Relaxed structures from a DFT study of interstitial H in GaAl7N8 (Cm)

They can include metastable forms and reference structures, such as a clean host or a free molecule. Learned potentials proposed many of the starting structures, and made any amorphous part.

A periodic cell (Al28Ga4HN32, charge -1), relaxed in r2SCAN:
65
Lattice="-5.0094 -6.2314 -5.3961 5.0094 -6.2314 5.3961 -5.0098 -6.2314 5.3975" pbc="T T T"
Al -4.988 -7.813 -2.676
Al -7.48 -9.389 -1.776
N -4.383 -9.376 -1.82
Al -2.488 -9.367 -1.766
Al -2.512 -6.258 -1.774
N -4.416 -6.245 -1.783
Al -2.481 -3.136 -1.755
N -6.916 -12.48 0.036
N -1.959 -12.494 0.044
Ga -0.003 -12.459 0.03
N -6.938 -9.364 0.034
Ga -4.991 -9.375 0.024
Al -4.986 -6.248 0.026
N -1.997 -6.224 0.044
Al 0.009 -3.152 0.034
N -1.901 -3.133 0.048
Al -5.006 -12.495 0.069
N -1.957 -9.408 0.056
Al -7.525 -10.913 0.929
N 0.602 -10.846 0.925
Al -2.497 -7.817 0.929
Al -2.503 -4.683 0.949
N 0.614 -4.689 0.939
N 0.604 -1.607 0.933
N -4.404 -10.959 0.959
Al -2.51 -10.939 0.951
N -4.394 -7.779 0.953
N 0.69 -7.835 1.041
N -6.962 -14.041 2.692
N -1.873 -14.049 2.739
N -6.907 -10.926 2.732
Al -4.999 -10.919 2.733
N -1.869 -10.914 2.731
Al 0.021 -10.902 2.715
Al -4.99 -7.812 2.739
N -1.883 -7.817 2.733
N -1.863 -4.711 2.729
Al 0.026 -4.714 2.722
Al 0.025 -7.814 2.761
Al -5.034 -14.053 2.886
N -4.326 -15.693 3.579
Al -2.452 -12.475 3.625
N -4.311 -12.418 3.558
N -4.406 -9.364 3.628
Al -2.501 -9.374 3.62
N 0.635 -9.368 3.622
N -4.369 -6.268 3.59
Al -2.475 -6.254 3.627
Al 2.505 -6.257 3.638
N 0.601 -6.256 3.662
H -5.592 -14.073 4.513
Al -5.031 -15.475 5.353
Ga -5.026 -12.575 5.378
N -1.877 -12.486 5.434
N -1.96 -9.375 5.423
Ga -0.003 -9.357 5.463
N 0.613 -10.962 6.347
Al -2.507 -10.941 6.331
Al -2.517 -7.81 6.315
Al -2.467 -14.039 6.354
N 0.595 -7.78 6.414
Al 2.493 -7.816 6.357
Al 0.02 -10.953 8.122
N -1.891 -10.939 8.133
N -1.869 -14.04 8.153

A periodic cell (Al28Ga4HN32, charge -1), relaxed in r2SCAN:
65
Lattice="-5.0094 -6.2314 -5.3961 5.0094 -6.2314 5.3961 -5.0098 -6.2314 5.3975" pbc="T T T"
Al -5 -7.793 -2.69
Al -2.503 -9.348 -1.944
Al -7.497 -9.347 -1.787
N -4.424 -9.347 -1.795
N -4.406 -6.224 -1.797
Al -2.492 -6.215 -1.794
Al -2.463 -3.116 -1.804
N -6.968 -9.347 0.022
Ga -5.017 -9.348 0.017
N -1.909 -9.347 -0.048
N -1.952 -6.227 0.003
N -1.89 -3.116 0.006
Al -7.501 -10.929 0.909
N -4.391 -10.942 0.926
Al -2.495 -10.893 0.874
N 0.623 -10.868 0.911
N -4.391 -7.753 0.927
Al -2.495 -7.801 0.874
N 0.622 -7.826 0.911
Al -2.475 -4.674 0.918
N 0.578 -4.673 0.911
N 0.579 -1.559 0.91
Al -4.961 -14.004 2.711
N -1.889 -14.016 2.721
N -6.887 -10.9 2.706
Al -4.987 -10.91 2.707
N -1.878 -10.901 2.669
Al 0.018 -10.901 2.689
Al -4.987 -7.785 2.707
N -1.879 -7.794 2.669
Al 0.018 -7.794 2.689
N -1.889 -4.678 2.721
Al 0.008 -4.67 2.707
N -6.819 -13.937 2.75
N 0.663 -9.347 3.534
N -4.385 -15.579 3.594
N -4.344 -12.448 3.565
Al -2.459 -12.439 3.618
N -4.396 -9.347 3.598
Al -2.482 -9.348 3.56
Al -2.459 -6.256 3.618
N -4.344 -6.246 3.566
N 0.603 -6.239 3.599
Al 2.517 -6.249 3.603
N -1.867 -9.348 5.297
Al -5.01 -15.579 5.381
Ga -5.008 -12.472 5.387
N -1.899 -12.423 5.428
Al 0.004 -12.447 5.411
Al -4.993 -9.347 5.408
Ga 0.044 -9.347 5.377
N -1.899 -6.272 5.427
Al 0.004 -6.248 5.41
N 3.058 -6.236 5.4
Al -2.492 -13.997 6.305
N 0.648 -10.932 6.321
N 0.649 -7.763 6.321
Al 2.536 -7.79 6.314
Al -2.515 -10.784 6.376
Al -2.513 -7.911 6.376
H -3.05 -9.347 7.207
N -1.878 -14.026 8.102
N -1.81 -10.99 8.146
Al 0.048 -10.923 8.108
Ga 0.002 -12.454 10.784

A periodic cell (Al28Ga4HN32, charge +1), relaxed in HSE06:
65
Lattice="-5.0094 -6.2314 -5.3961 5.0094 -6.2314 5.3961 -5.0098 -6.2314 5.3975" pbc="T T T"
Al -5.027 -7.769 -2.729
Al -7.462 -9.349 -1.935
N -4.485 -9.349 -1.858
Al -2.594 -9.349 -1.875
N -4.434 -6.228 -1.816
Al -2.534 -6.248 -1.805
H -1.181 -9.333 -0.072
N -1.979 -12.447 -0.008
N -7.137 -9.349 -0.014
Ga -5.074 -9.349 -0.017
N -2.188 -9.348 -0.02
N -1.979 -6.252 -0.007
Ga -0.025 -6.243 -0.018
N -1.92 -3.117 -0.007
Al -0.012 -3.118 -0.011
N -4.489 -10.937 0.908
Al -2.595 -10.944 0.92
N 0.659 -10.912 0.927
N -4.492 -7.76 0.909
Al -2.599 -7.753 0.921
N 0.658 -7.788 0.925
Al -2.521 -4.676 0.876
N 0.595 -4.651 0.897
N 0.596 -1.585 0.897
Al -7.452 -11.011 0.953
N -6.936 -14.032 2.689
Al -5.026 -14.026 2.691
N -1.905 -13.999 2.664
N -6.912 -10.921 2.727
Al -5.023 -10.912 2.717
N -1.923 -10.901 2.673
Al -0.016 -10.899 2.682
Al -5.024 -7.786 2.718
N -1.924 -7.797 2.673
Al -0.017 -7.8 2.682
N -1.905 -4.699 2.664
Al -0.018 -4.699 2.667
N 0.604 -9.349 3.541
N -4.375 -15.581 3.557
N -4.402 -12.476 3.551
Al -2.506 -12.459 3.58
N -4.43 -9.349 3.586
Al -2.529 -9.349 3.576
Al 2.499 -9.35 3.594
N -4.402 -6.223 3.551
Al -2.506 -6.239 3.58
N 0.574 -6.239 3.579
Al 2.475 -6.22 3.591
Al -4.185 -15.582 5.387
N -1.907 -12.434 5.374
Al -0.014 -12.439 5.374
N -1.969 -9.349 5.373
Ga -0.02 -9.349 5.379
N -1.906 -6.264 5.374
Al -0.013 -6.259 5.374
Ga 4.985 -6.225 5.378
Al -2.443 -13.92 6.35
Al -2.522 -10.895 6.279
N 0.596 -10.933 6.307
Al -2.521 -7.804 6.279
N 0.597 -7.766 6.306
Al 2.488 -7.79 6.272
N -1.903 -14.01 8.124
N -1.927 -10.898 8.086
Al -0.017 -10.904 8.087

A periodic cell (Al28Ga4HN32, net moment 1 μB), relaxed in HSE06:
65
Lattice="-5.0094 -6.2314 -5.3961 5.0094 -6.2314 5.3961 -5.0098 -6.2314 5.3975" pbc="T T T"
Al -4.975 -7.789 -2.697
Al -7.497 -9.348 -1.813
N -4.363 -9.348 -1.836
Al -2.467 -9.348 -1.796
N -4.393 -6.23 -1.799
Al -2.492 -6.228 -1.803
Al -2.465 -3.117 -1.809
Al -4.991 -12.454 -0.004
N -6.949 -9.348 -0.002
Ga -4.997 -9.348 -0.003
N -1.886 -9.348 0.006
Al -4.99 -6.242 -0.005
N -1.938 -6.232 0
N -1.863 -3.117 -0.022
Al -7.493 -10.91 0.903
N -4.378 -10.935 0.918
Al -2.483 -10.903 0.907
N 0.63 -10.879 0.921
N -4.378 -7.761 0.918
Al -2.483 -7.793 0.907
N 0.631 -7.818 0.922
Al -2.476 -4.662 0.91
N 0.638 -4.645 0.918
N 0.638 -1.589 0.917
N -6.896 -14.017 2.705
Al -5.001 -14.015 2.705
N -1.859 -14.007 2.712
N -6.89 -10.91 2.697
Al -4.989 -10.906 2.698
N -1.88 -10.901 2.703
Al 0.021 -10.908 2.701
Al -4.989 -7.791 2.698
N -1.88 -7.796 2.703
Al 0.021 -7.789 2.702
N -1.86 -4.69 2.713
Al 0.034 -4.676 2.7
N -4.416 -15.58 3.61
N -4.368 -12.463 3.559
Al -2.467 -12.459 3.598
N -4.394 -9.348 3.591
Al -2.494 -9.348 3.588
N 0.642 -9.348 3.558
N -4.368 -6.234 3.559
Al -2.467 -6.237 3.598
N 0.616 -6.235 3.597
Al 2.517 -6.237 3.593
Al -4.991 -15.58 5.413
Ga -4.997 -12.462 5.398
N -1.886 -12.464 5.399
Al -4.974 -9.348 5.394
N -1.944 -9.348 5.393
Ga 0.001 -9.348 5.386
Ga -4.998 -6.235 5.397
N -1.887 -6.232 5.399
N 3.071 -6.233 5.396
Al -2.484 -14.017 6.299
Al -2.48 -10.912 6.302
N 0.616 -10.945 6.311
Al -2.48 -7.785 6.302
N 0.616 -7.751 6.312
Al 2.533 -7.803 6.306
H 1.7 -9.348 7.196
N -1.88 -14.018 8.094
N -1.887 -10.911 8.101
Al 0.008 -10.914 8.101

A periodic cell (Al28Ga4HN32, charge -1), relaxed in HSE06:
65
Lattice="-5.0094 -6.2314 -5.3961 5.0094 -6.2314 5.3961 -5.0098 -6.2314 5.3975" pbc="T T T"
Al -4.961 -7.778 -2.69
N -4.352 -9.348 -1.839
Al -2.461 -9.348 -1.784
N -4.378 -6.219 -1.796
Al -2.485 -6.209 -1.784
Al -2.454 -3.117 -1.828
N -6.976 -9.348 -0.055
N -1.811 -3.117 -0.091
N -6.905 -12.466 0.005
Ga -5.026 -9.348 -0.023
N -1.901 -9.348 0.025
Al 0.005 -9.348 0.023
Al -4.998 -6.245 -0.009
N -1.956 -6.191 0.026
Ga -0.011 -6.215 0.007
Ga -0.011 -0.018 0.007
Al -7.505 -10.9 0.874
N -4.387 -10.927 0.909
Al -2.49 -10.924 0.907
N 0.617 -10.884 0.924
N -4.387 -7.769 0.909
Al -2.49 -7.773 0.907
N 0.617 -7.812 0.924
N 0.649 -4.643 0.919
N 0.649 -1.591 0.919
Al -2.519 -4.55 0.974
N -6.901 -14.009 2.72
Al -5.001 -14.023 2.706
N -1.811 -13.951 2.743
N -6.888 -10.909 2.67
Al -4.989 -10.906 2.689
N -1.878 -10.894 2.704
Al 0.024 -10.905 2.706
Al -4.989 -7.79 2.689
N -1.878 -7.803 2.704
Al 0.024 -7.791 2.706
N -1.811 -4.745 2.743
Al 0.049 -4.687 2.706
Al -2.531 -15.58 3.45
N -4.461 -15.58 3.638
N -4.374 -12.459 3.563
Al -2.466 -12.45 3.602
N -4.378 -9.348 3.573
Al -2.486 -9.348 3.589
N 0.648 -9.348 3.563
Al 2.525 -6.256 3.612
N -4.374 -6.238 3.563
Al -2.466 -6.246 3.603
N 0.632 -6.246 3.6
N -1.896 -12.462 5.401
Al -4.958 -9.348 5.379
N -1.943 -9.348 5.398
Ga 0.011 -9.348 5.407
N 3.053 -6.274 5.421
Al 0.012 -6.22 5.387
Al -2.495 -14.027 6.271
N 0.574 -10.969 6.305
Al -2.473 -10.914 6.312
Al -2.473 -7.783 6.311
N 0.573 -7.728 6.305
Al 2.49 -7.915 6.37
H 1.902 -9.348 7.192
N -1.879 -14.019 8.066
N -1.891 -10.919 8.116
Al 0.008 -10.906 8.102

A periodic cell (Al28Ga4HN32, charge +1), relaxed in DD-RSH-CAM:
65
Lattice="-5.0094 -6.2314 -5.3961 5.0094 -6.2314 5.3961 -5.0098 -6.2314 5.3975" pbc="T T T"
Al -5.027 -7.77 -2.729
Al -7.462 -9.35 -1.935
N -4.484 -9.35 -1.861
Al -2.595 -9.349 -1.876
N -4.435 -6.228 -1.817
Al -2.534 -6.248 -1.804
H -1.2 -9.334 -0.068
N -1.98 -12.446 -0.008
N -7.138 -9.349 -0.014
Ga -5.069 -9.349 -0.018
N -2.201 -9.348 -0.019
N -1.981 -6.252 -0.007
Ga -0.022 -6.244 -0.018
N -1.92 -3.117 -0.007
Al -0.011 -3.118 -0.01
N -4.49 -10.94 0.909
Al -2.598 -10.946 0.92
N 0.663 -10.91 0.927
N -4.492 -7.757 0.91
Al -2.602 -7.751 0.921
N 0.662 -7.791 0.926
Al -2.522 -4.677 0.876
N 0.596 -4.65 0.898
N 0.596 -1.587 0.899
Al -7.452 -11.01 0.954
N -6.935 -14.032 2.689
Al -5.024 -14.026 2.691
N -1.904 -14.001 2.664
N -6.911 -10.922 2.726
Al -5.023 -10.914 2.717
N -1.923 -10.901 2.673
Al -0.014 -10.898 2.682
Al -5.025 -7.785 2.718
N -1.924 -7.797 2.672
Al -0.015 -7.801 2.681
N -1.904 -4.699 2.663
Al -0.018 -4.698 2.667
N -4.399 -12.476 3.549
N 0.605 -9.349 3.539
N -4.4 -6.223 3.549
N -4.372 -15.581 3.559
Al -2.505 -12.459 3.579
N -4.431 -9.349 3.585
Al -2.529 -9.349 3.576
Al 2.5 -9.35 3.593
Al -2.505 -6.239 3.579
N 0.574 -6.239 3.579
Al 2.474 -6.22 3.591
Al -4.181 -15.582 5.388
N -1.908 -12.434 5.375
Al -0.015 -12.439 5.375
N -1.97 -9.349 5.373
Ga -0.018 -9.349 5.379
N -1.907 -6.264 5.376
Al -0.014 -6.259 5.375
Ga 4.987 -6.224 5.378
Al -2.443 -13.92 6.35
Al -2.522 -10.894 6.279
N 0.597 -10.934 6.308
Al -2.522 -7.805 6.279
N 0.597 -7.764 6.308
Al 2.488 -7.789 6.272
N -1.903 -14.009 8.123
N -1.927 -10.898 8.086
Al -0.015 -10.904 8.087

A periodic cell (Al28Ga4HN32, net moment 1 μB), relaxed in DD-RSH-CAM:
65
Lattice="-5.0094 -6.2314 -5.3961 5.0094 -6.2314 5.3961 -5.0098 -6.2314 5.3975" pbc="T T T"
Al -4.974 -7.79 -2.696
Al -7.499 -9.348 -1.817
N -4.361 -9.348 -1.838
Al -2.466 -9.348 -1.797
N -4.393 -6.23 -1.8
Al -2.492 -6.228 -1.801
Al -2.464 -3.117 -1.811
N -6.898 -12.463 0.004
Al -4.99 -12.453 -0.004
N -6.951 -9.348 -0.007
Ga -4.997 -9.348 -0.005
N -1.889 -9.348 0.009
Al 0.017 -9.348 0.018
Al -4.991 -6.243 -0.004
N -1.939 -6.227 0.002
N -1.862 -3.117 -0.023
Al -7.495 -10.907 0.902
N -4.379 -10.935 0.919
Al -2.484 -10.908 0.906
N 0.63 -10.878 0.922
N -4.379 -7.762 0.919
Al -2.485 -7.789 0.906
N 0.63 -7.819 0.922
Al -2.479 -4.66 0.912
N 0.636 -4.644 0.919
N 0.636 -1.589 0.919
N -6.893 -14.016 2.705
Al -4.997 -14.013 2.705
N -1.858 -14.005 2.713
N -6.888 -10.911 2.696
Al -4.987 -10.908 2.698
N -1.879 -10.9 2.701
Al 0.023 -10.905 2.701
Al -4.987 -7.789 2.698
N -1.879 -7.797 2.701
Al 0.023 -7.792 2.701
N -1.858 -4.691 2.713
Al 0.035 -4.675 2.7
N -4.418 -15.58 3.612
N -4.367 -12.462 3.559
Al -2.467 -12.458 3.597
N -4.394 -9.348 3.589
Al -2.493 -9.348 3.59
N 0.646 -9.348 3.557
N -4.367 -6.234 3.558
Al -2.467 -6.239 3.597
N 0.616 -6.235 3.596
Al 2.517 -6.237 3.596
Ga -4.996 -12.462 5.396
N -1.888 -12.465 5.4
Al -4.972 -9.348 5.394
N -1.942 -9.348 5.394
Ga 0.006 -9.348 5.386
Ga -4.996 -6.235 5.396
N 3.07 -6.238 5.398
Al -2.486 -14.021 6.299
Al -2.482 -10.91 6.303
N 0.614 -10.948 6.311
Al -2.482 -7.787 6.303
Al 2.53 -7.805 6.308
N 0.614 -7.748 6.311
H 1.685 -9.348 7.197
N -1.879 -14.017 8.092
N -1.884 -10.912 8.101
Al 0.012 -10.915 8.101

A periodic cell (Al28Ga4HN32, charge -1), relaxed in DD-RSH-CAM:
65
Lattice="-5.0094 -6.2314 -5.3961 5.0094 -6.2314 5.3961 -5.0098 -6.2314 5.3975" pbc="T T T"
Al -4.961 -7.779 -2.69
N -4.351 -9.348 -1.841
Al -2.462 -9.348 -1.786
N -4.379 -6.219 -1.796
Al -2.487 -6.209 -1.784
Al -2.453 -3.117 -1.828
N -6.976 -9.348 -0.053
N -1.812 -3.117 -0.09
N -6.906 -12.466 0.006
Al -4.997 -12.452 -0.007
Ga -5.023 -9.348 -0.023
N -1.902 -9.348 0.024
Al 0.005 -9.348 0.022
Al -4.997 -6.244 -0.007
N -1.957 -6.192 0.024
Ga -0.009 -6.216 0.007
Ga -0.009 -0.018 0.007
Al -7.505 -10.9 0.875
N -4.387 -10.929 0.91
Al -2.491 -10.924 0.907
N 0.618 -10.882 0.925
N -4.387 -7.767 0.91
Al -2.491 -7.773 0.907
N 0.618 -7.814 0.925
N 0.649 -4.641 0.92
N 0.648 -1.592 0.92
Al -2.519 -4.551 0.975
N -6.901 -14.009 2.719
Al -5.002 -14.022 2.705
N -1.812 -13.952 2.743
N -6.888 -10.91 2.671
Al -4.988 -10.907 2.689
N -1.877 -10.894 2.704
Al 0.024 -10.904 2.706
Al -4.988 -7.789 2.689
N -1.877 -7.803 2.704
Al 0.024 -7.793 2.706
N -1.811 -4.745 2.743
Al 0.048 -4.687 2.706
Al -2.532 -15.58 3.45
N -4.462 -15.58 3.637
N -4.372 -12.459 3.561
Al -2.465 -12.451 3.602
N -4.378 -9.348 3.573
Al -2.487 -9.348 3.589
N 0.649 -9.348 3.561
Al 2.523 -6.256 3.612
N -4.372 -6.237 3.561
Al -2.465 -6.246 3.602
N 0.631 -6.247 3.6
N -1.896 -12.462 5.401
Al -4.959 -9.348 5.379
N -1.945 -9.348 5.398
Ga 0.012 -9.348 5.408
N 3.052 -6.273 5.42
Al -2.496 -14.028 6.272
N 0.574 -10.97 6.307
Al -2.475 -10.913 6.311
Al -2.475 -7.784 6.311
N 0.574 -7.727 6.307
Al 2.49 -7.914 6.371
H 1.905 -9.348 7.192
N -1.879 -14.019 8.068
N -1.891 -10.919 8.115
Al 0.008 -10.906 8.102

A periodic cell (Al28Ga4HN32, atomic moments summing to 0.6 μB), relaxed in r2SCAN:
65
Lattice="-5.0094 -6.2314 -5.3961 5.0094 -6.2314 5.3961 -5.0098 -6.2314 5.3975" pbc="T T T"
Al -4.988 -7.791 -2.695
Al -7.502 -9.348 -1.807
N -4.362 -9.348 -1.843
Al -2.465 -9.348 -1.814
N -4.392 -6.237 -1.799
Al -2.491 -6.24 -1.8
Al -2.466 -3.117 -1.796
Ga -10.01 -12.461 0.001
N -6.896 -12.462 0.003
N -1.945 -12.453 0.005
N -6.957 -9.348 -0.001
Ga -5.008 -9.349 -0.012
N -1.857 -9.348 -0.03
Al -4.991 -6.221 -0.006
N -1.944 -6.243 0.005
N -1.887 -3.117 0.009
Al 0.017 -3.117 0.017
Al -7.49 -10.911 0.909
N -4.397 -10.949 0.916
Al -2.482 -10.881 0.918
N 0.639 -10.874 0.921
Al -2.482 -7.815 0.918
N 0.639 -7.823 0.921
N -4.397 -7.748 0.916
Al -2.484 -4.676 0.906
N 0.632 -4.645 0.923
N 0.631 -1.589 0.923
H -3.297 -9.348 1.797
N -6.888 -14.018 2.693
Al -4.988 -14.022 2.698
N -1.878 -14.028 2.701
N -6.895 -10.913 2.708
Al -5 -10.914 2.706
N -1.854 -10.928 2.717
Al 0.037 -10.909 2.702
Al -5 -7.783 2.706
N -1.854 -7.768 2.717
Al 0.037 -7.789 2.702
N -1.878 -4.668 2.702
Al 0.022 -4.675 2.701
N -4.393 -15.58 3.589
N -4.366 -12.466 3.557
Al -2.47 -12.473 3.599
N -4.422 -9.348 3.613
Al -2.494 -9.348 3.568
N 0.65 -9.349 3.556
N -4.367 -6.231 3.557
Al -2.47 -6.223 3.599
N 0.616 -6.228 3.597
Al 2.518 -6.225 3.596
Al -4.97 -15.58 5.393
Ga -4.999 -12.467 5.398
N -1.886 -12.465 5.399
N -1.948 -9.348 5.383
Ga 0.008 -9.349 5.389
Al 0.018 -6.245 5.391
Al -2.48 -14.016 6.305
Al -2.484 -10.909 6.295
N 0.632 -10.936 6.316
Al -2.484 -7.788 6.295
N 0.632 -7.761 6.316
Al 2.526 -7.789 6.302
N -1.886 -14.015 8.104
N -1.878 -10.91 8.089
Al 0.021 -10.906 8.094
